Relaxed structures from a DFT study of these cases:
- a 2-atom W cluster on Ta(110)
- a single W adatom on Ta(110)
- a 3-atom W cluster on Ta(110)
- a 4-atom W cluster on Ta(110)
- a 5-atom W cluster on Ta(110)
- a 6-atom W cluster on Ta(110)

They can include metastable forms and reference structures, such as a clean host or a free molecule. Learned potentials proposed many of the starting structures, and made any amorphous part.

A slab (Ta96W6), relaxed in PBEsol with the first 48 atoms held:
102
Lattice="11.3674 -8.038 0 7.5783 10.7173 0 0 0 25.4016" pbc="T T F"
Ta 7.579 -5.358 1.992
Ta 10.42 -5.358 1.992
Ta 3.789 -2.68 1.992
Ta 6.631 -2.68 1.992
Ta 9.473 -2.68 1.992
Ta 12.314 -2.68 1.992
Ta 0 0 1.992
Ta 2.842 0 1.992
Ta 5.684 0 1.992
Ta 8.526 0 1.992
Ta 11.367 0 1.992
Ta 14.209 0 1.992
Ta 1.895 2.68 1.992
Ta 4.737 2.68 1.992
Ta 7.579 2.68 1.992
Ta 10.42 2.68 1.992
Ta 13.262 2.68 1.992
Ta 16.104 2.68 1.992
Ta 3.789 5.358 1.992
Ta 6.631 5.358 1.992
Ta 9.473 5.358 1.992
Ta 12.314 5.358 1.992
Ta 5.684 8.038 1.992
Ta 8.526 8.038 1.992
Ta 9.473 -6.698 4.312
Ta 5.684 -4.019 4.312
Ta 8.526 -4.019 4.312
Ta 11.367 -4.019 4.312
Ta 1.895 -1.34 4.312
Ta 4.737 -1.34 4.312
Ta 7.579 -1.34 4.312
Ta 10.42 -1.34 4.312
Ta 13.262 -1.34 4.312
Ta 0.947 1.34 4.312
Ta 3.789 1.34 4.312
Ta 6.631 1.34 4.312
Ta 9.473 1.34 4.312
Ta 12.314 1.34 4.312
Ta 15.156 1.34 4.312
Ta 2.842 4.019 4.312
Ta 5.684 4.019 4.312
Ta 8.526 4.019 4.312
Ta 11.367 4.019 4.312
Ta 14.209 4.019 4.312
Ta 4.737 6.698 4.312
Ta 7.579 6.698 4.312
Ta 10.42 6.698 4.312
Ta 6.631 9.378 4.312
Ta 11.357 -8.007 6.555
Ta 10.401 -5.339 6.649
Ta 13.25 -5.327 6.615
Ta 3.819 -2.698 6.593
Ta 9.467 -2.685 6.624
Ta 12.313 -2.67 6.608
Ta 2.855 0.01 6.558
Ta 5.698 -0.005 6.622
Ta 8.526 -0.008 6.61
Ta 11.367 0.008 6.61
Ta 14.195 0.005 6.622
Ta 17.038 -0.01 6.558
Ta 4.742 2.689 6.608
Ta 7.58 2.67 6.608
Ta 10.426 2.686 6.624
Ta 16.074 2.698 6.593
Ta 3.783 5.349 6.608
Ta 6.643 5.327 6.615
Ta 9.492 5.339 6.649
Ta 8.536 8.007 6.555
Ta 7.56 -5.344 6.668
Ta 6.639 -2.688 6.656
Ta 13.254 2.689 6.656
Ta 12.333 5.344 6.668
Ta 6.651 9.382 8.746
Ta 9.453 9.373 8.746
Ta 10.435 -1.333 8.842
Ta 9.458 1.333 8.842
Ta 12.325 -6.626 8.911
Ta 5.692 -4.02 8.934
Ta 8.513 -3.991 8.907
Ta 11.338 -3.953 8.878
Ta 14.167 -3.989 8.88
Ta 7.628 -1.351 8.871
Ta 16.073 -1.377 8.857
Ta 4.712 -1.318 8.948
Ta 13.232 -1.325 8.876
Ta 6.661 1.325 8.876
Ta 15.181 1.318 8.948
Ta 3.821 1.377 8.857
Ta 12.265 1.351 8.871
Ta 5.726 3.989 8.88
Ta 8.556 3.953 8.878
Ta 11.38 3.991 8.906
Ta 14.201 4.019 8.934
Ta 7.568 6.627 8.912
Ta 17.037 4.008 8.955
Ta 10.434 6.709 8.955
W 2.684 -0.112 10.808
W 5.843 8.149 10.808
W 3.537 -2.474 10.948
W 16.356 2.473 10.948
W 8.555 8.196 10.893
W 7.549 10.561 10.891

A slab (Ta96W6), relaxed in RPBE with the first 48 atoms held:
102
Lattice="11.5673 -8.1793 0 7.7115 10.9058 0 0 0 25.8483" pbc="T T F"
Ta 7.712 -5.453 2.027
Ta 10.603 -5.452 2.027
Ta 3.856 -2.727 2.027
Ta 6.748 -2.727 2.027
Ta 9.64 -2.727 2.027
Ta 12.531 -2.727 2.027
Ta 0 0 2.027
Ta 2.892 0 2.027
Ta 5.784 0 2.027
Ta 8.676 0 2.027
Ta 11.567 0 2.027
Ta 14.459 0 2.027
Ta 1.928 2.727 2.027
Ta 4.82 2.727 2.027
Ta 7.712 2.727 2.027
Ta 10.603 2.727 2.027
Ta 13.495 2.727 2.027
Ta 16.387 2.727 2.027
Ta 3.856 5.452 2.027
Ta 6.748 5.452 2.027
Ta 9.64 5.452 2.027
Ta 12.531 5.452 2.027
Ta 5.784 8.179 2.027
Ta 8.676 8.179 2.027
Ta 9.64 -6.816 4.388
Ta 5.784 -4.09 4.388
Ta 8.676 -4.09 4.388
Ta 11.567 -4.09 4.388
Ta 1.928 -1.363 4.388
Ta 4.82 -1.363 4.388
Ta 7.712 -1.363 4.388
Ta 10.603 -1.363 4.388
Ta 13.495 -1.363 4.388
Ta 0.964 1.363 4.388
Ta 3.856 1.363 4.388
Ta 6.748 1.363 4.388
Ta 9.64 1.363 4.388
Ta 12.531 1.363 4.388
Ta 15.423 1.363 4.388
Ta 2.892 4.09 4.388
Ta 5.784 4.09 4.388
Ta 8.676 4.09 4.388
Ta 11.567 4.09 4.388
Ta 14.459 4.09 4.388
Ta 4.82 6.816 4.388
Ta 7.712 6.816 4.388
Ta 10.603 6.816 4.388
Ta 6.748 9.542 4.388
Ta 7.733 -5.465 6.73
Ta 10.615 -5.452 6.73
Ta 6.72 -2.761 6.688
Ta 3.843 -2.698 6.725
Ta 9.642 -2.737 6.739
Ta 2.885 0.006 6.743
Ta 8.688 0.006 6.672
Ta 11.58 -0.016 6.724
Ta 1.935 2.736 6.75
Ta 7.678 2.699 6.698
Ta 10.617 2.705 6.673
Ta 16.388 2.713 6.739
Ta 9.65 5.483 6.667
Ta 12.577 5.489 6.696
Ta 8.655 8.183 6.746
Ta 7.71 10.904 6.725
Ta 12.536 -2.724 6.765
Ta 15.417 -2.724 6.779
Ta 5.766 0.019 6.761
Ta 14.465 -0.003 6.774
Ta 4.812 2.739 6.765
Ta 13.52 2.732 6.761
Ta 6.727 5.459 6.754
Ta 5.78 8.171 6.777
Ta 7.633 -1.439 8.859
Ta 8.672 4.059 8.887
Ta 11.618 4.228 8.934
Ta 9.65 -6.81 8.991
Ta 5.824 -4.098 9.015
Ta 8.725 -4.131 9.024
Ta 11.601 -4.124 9.031
Ta 4.754 -1.306 9.037
Ta 0.958 1.345 8.991
Ta 9.694 1.339 9.016
Ta 15.465 1.34 9.044
Ta 3.81 1.382 9.025
Ta 18.315 1.392 9.017
Ta 2.893 4.091 9.048
Ta 14.535 4.075 9.035
Ta 10.6 6.871 9.017
Ta 9.602 9.551 9.03
Ta 10.575 -1.399 9.123
Ta 13.476 -1.351 9.092
Ta 16.371 -1.369 9.064
Ta 12.572 1.385 9.123
Ta 5.762 4.103 9.081
Ta 7.726 6.809 9.105
Ta 6.722 1.356 9.151
W 8.584 -0.182 10.934
W 9.522 5.231 10.917
W 8.228 2.716 11.139
W 10.882 2.915 11.054
W 11.489 0.06 11.159
W 9.762 1.212 12.557

A slab (Ta96W6), relaxed in PBEsol with the first 48 atoms held:
102
Lattice="11.3674 -8.038 0 7.5783 10.7173 0 0 0 25.4016" pbc="T T F"
Ta 7.579 -5.358 1.992
Ta 10.42 -5.358 1.992
Ta 3.789 -2.68 1.992
Ta 6.631 -2.68 1.992
Ta 9.473 -2.68 1.992
Ta 12.314 -2.68 1.992
Ta 0 0 1.992
Ta 2.842 0 1.992
Ta 5.684 0 1.992
Ta 8.526 0 1.992
Ta 11.367 0 1.992
Ta 14.209 0 1.992
Ta 1.895 2.68 1.992
Ta 4.737 2.68 1.992
Ta 7.579 2.68 1.992
Ta 10.42 2.68 1.992
Ta 13.262 2.68 1.992
Ta 16.104 2.68 1.992
Ta 3.789 5.358 1.992
Ta 6.631 5.358 1.992
Ta 9.473 5.358 1.992
Ta 12.314 5.358 1.992
Ta 5.684 8.038 1.992
Ta 8.526 8.038 1.992
Ta 9.473 -6.698 4.312
Ta 5.684 -4.019 4.312
Ta 8.526 -4.019 4.312
Ta 11.367 -4.019 4.312
Ta 1.895 -1.34 4.312
Ta 4.737 -1.34 4.312
Ta 7.579 -1.34 4.312
Ta 10.42 -1.34 4.312
Ta 13.262 -1.34 4.312
Ta 0.947 1.34 4.312
Ta 3.789 1.34 4.312
Ta 6.631 1.34 4.312
Ta 9.473 1.34 4.312
Ta 12.314 1.34 4.312
Ta 15.156 1.34 4.312
Ta 2.842 4.019 4.312
Ta 5.684 4.019 4.312
Ta 8.526 4.019 4.312
Ta 11.367 4.019 4.312
Ta 14.209 4.019 4.312
Ta 4.737 6.698 4.312
Ta 7.579 6.698 4.312
Ta 10.42 6.698 4.312
Ta 6.631 9.378 4.312
Ta 9.478 5.388 6.546
Ta 7.603 -5.372 6.608
Ta 10.435 -5.359 6.61
Ta 3.777 -2.65 6.608
Ta 6.602 -2.717 6.56
Ta 9.478 -2.692 6.617
Ta 0.001 -0.001 6.607
Ta 2.835 0.008 6.624
Ta 5.665 0.02 6.632
Ta 8.543 0.012 6.566
Ta 11.379 -0.013 6.614
Ta 1.904 2.689 6.63
Ta 7.545 2.654 6.586
Ta 10.436 2.652 6.553
Ta 13.291 2.682 6.636
Ta 16.108 2.663 6.619
Ta 6.602 5.367 6.633
Ta 12.364 5.393 6.575
Ta 8.502 8.044 6.624
Ta 12.322 -2.673 6.652
Ta 15.146 -2.677 6.674
Ta 14.214 -0.006 6.659
Ta 4.73 2.693 6.653
Ta 5.68 8.031 6.662
Ta 7.504 -1.424 8.683
Ta 8.518 4.005 8.712
Ta 11.418 4.155 8.747
Ta 9.487 -6.695 8.84
Ta 0.95 1.325 8.844
Ta 8.574 -4.065 8.874
Ta 11.404 -4.055 8.883
Ta 5.725 -4.024 8.867
Ta 14.207 -4.02 8.905
Ta 4.674 -1.279 8.885
Ta 16.085 -1.345 8.919
Ta 15.204 1.318 8.901
Ta 3.741 1.365 8.887
Ta 17.998 1.371 8.869
Ta 14.286 4.009 8.883
Ta 10.415 6.756 8.862
Ta 9.436 9.386 8.877
Ta 10.393 -1.392 8.961
Ta 13.232 -1.316 8.961
Ta 6.586 1.33 8.992
Ta 9.519 1.333 8.952
Ta 12.377 1.386 8.951
Ta 5.673 4.028 8.957
Ta 7.578 6.697 8.952
W 8.367 -0.222 10.74
W 9.303 5.174 10.735
W 11.31 0.072 10.921
W 7.968 2.744 10.914
W 10.721 2.967 10.853
W 9.552 1.262 12.209
